Relaxed structures: TaNb12Sb3

One point defect at a time was put into TaNb12Sb3: Nb vacancy (site 1 of 5); Sb-on-Nb antisite (site 2 of 5). The perfect cell has 32 atoms. Its lattice was held, and the atoms relaxed.

A neutral Nb vacancy (site 1 of 5) in TaNb12Sb3 (Pmmm), 32-atom cell, relaxed in r2SCAN:
{"group": "Fmm2", "cell": {"a": 10.574, "b": 21.111, "c": 10.561}, "sites": [["Nb", "4a", 0, 0, 0.1083], ["Nb", "4a", 0, 0, 0.3647], ["Nb", "4a", 0, 0, 0.6391], ["Nb", "8c", 0, 0.248, 0.3772], ["Nb", "8c", 0, 0.2494, 0.6259], ["Nb", "16e", 0.1268, 0.1229, 0.2469], ["Nb", "16e", 0.1274, 0.124, 0.7501], ["Nb", "16e", 0.2465, 0.0606, 0.5039], ["Nb", "16e", 0.2476, 0.1872, 0.5005], ["Sb", "8b", 0.25, 0.25, 0.2503], ["Sb", "8c", 0, 0.1229, 0.4994], ["Sb", "8c", 0, 0.1261, 0.9968], ["Ta", "8d", 0.2464, 0, 0.7557]]}

A neutral Nb vacancy (site 1 of 5) in TaNb12Sb3 (Pmmm), 32-atom cell, relaxed in PBEsol:
{"group": "Fmm2", "cell": {"a": 10.492, "b": 20.921, "c": 10.469}, "sites": [["Nb", "4a", 0, 0, 0.1093], ["Nb", "4a", 0, 0, 0.3646], ["Nb", "4a", 0, 0, 0.6385], ["Nb", "8c", 0, 0.2484, 0.377], ["Nb", "8c", 0, 0.2496, 0.6255], ["Nb", "16e", 0.1265, 0.1229, 0.2471], ["Nb", "16e", 0.1269, 0.124, 0.75], ["Nb", "16e", 0.2467, 0.0609, 0.5042], ["Nb", "16e", 0.2481, 0.1872, 0.5005], ["Sb", "8b", 0.25, 0.25, 0.2503], ["Sb", "8c", 0, 0.1232, 0.4992], ["Sb", "8c", 0, 0.1255, 0.9965], ["Ta", "8d", 0.2457, 0, 0.756]]}

A neutral Sb-on-Nb antisite (site 2 of 5) in TaNb12Sb3 (Pmmm), 32-atom cell, relaxed in r2SCAN:
{"group": "Fmm2", "cell": {"a": 10.574, "b": 21.111, "c": 10.561}, "sites": [["Nb", "4a", 0, 0, 0.1255], ["Nb", "4a", 0, 0, 0.37], ["Nb", "4a", 0, 0, 0.8792], ["Nb", "8c", 0, 0.2467, 0.3802], ["Nb", "8c", 0, 0.249, 0.123], ["Nb", "16e", 0.127, 0.1268, 0], ["Nb", "16e", 0.1271, 0.1256, 0.5003], ["Nb", "16e", 0.2488, 0.1897, 0.2518], ["Nb", "16e", 0.2495, 0.0638, 0.2462], ["Sb", "4a", 0, 0, 0.6254], ["Sb", "8c", 0, 0.1248, 0.2494], ["Sb", "8c", 0, 0.1323, 0.7557], ["Sb", "8d", 0.2409, 0, 0.9924], ["Ta", "8b", 0.25, 0.25, 0.0027]]}

A neutral Sb-on-Nb antisite (site 2 of 5) in TaNb12Sb3 (Pmmm), 32-atom cell, relaxed in PBEsol:
{"group": "Fmm2", "cell": {"a": 10.492, "b": 20.921, "c": 10.469}, "sites": [["Nb", "4a", 0, 0, 0.1256], ["Nb", "4a", 0, 0, 0.3692], ["Nb", "4a", 0, 0, 0.8796], ["Nb", "8c", 0, 0.2469, 0.3801], ["Nb", "8c", 0, 0.2492, 0.1229], ["Nb", "16e", 0.1268, 0.1269, 0.9998], ["Nb", "16e", 0.1269, 0.1256, 0.5003], ["Nb", "16e", 0.2488, 0.1897, 0.2517], ["Nb", "16e", 0.2498, 0.0639, 0.2466], ["Sb", "4a", 0, 0, 0.6252], ["Sb", "8c", 0, 0.1249, 0.2494], ["Sb", "8c", 0, 0.1317, 0.7555], ["Sb", "8d", 0.2415, 0, 0.9927], ["Ta", "8b", 0.25, 0.25, 0.0026]]}
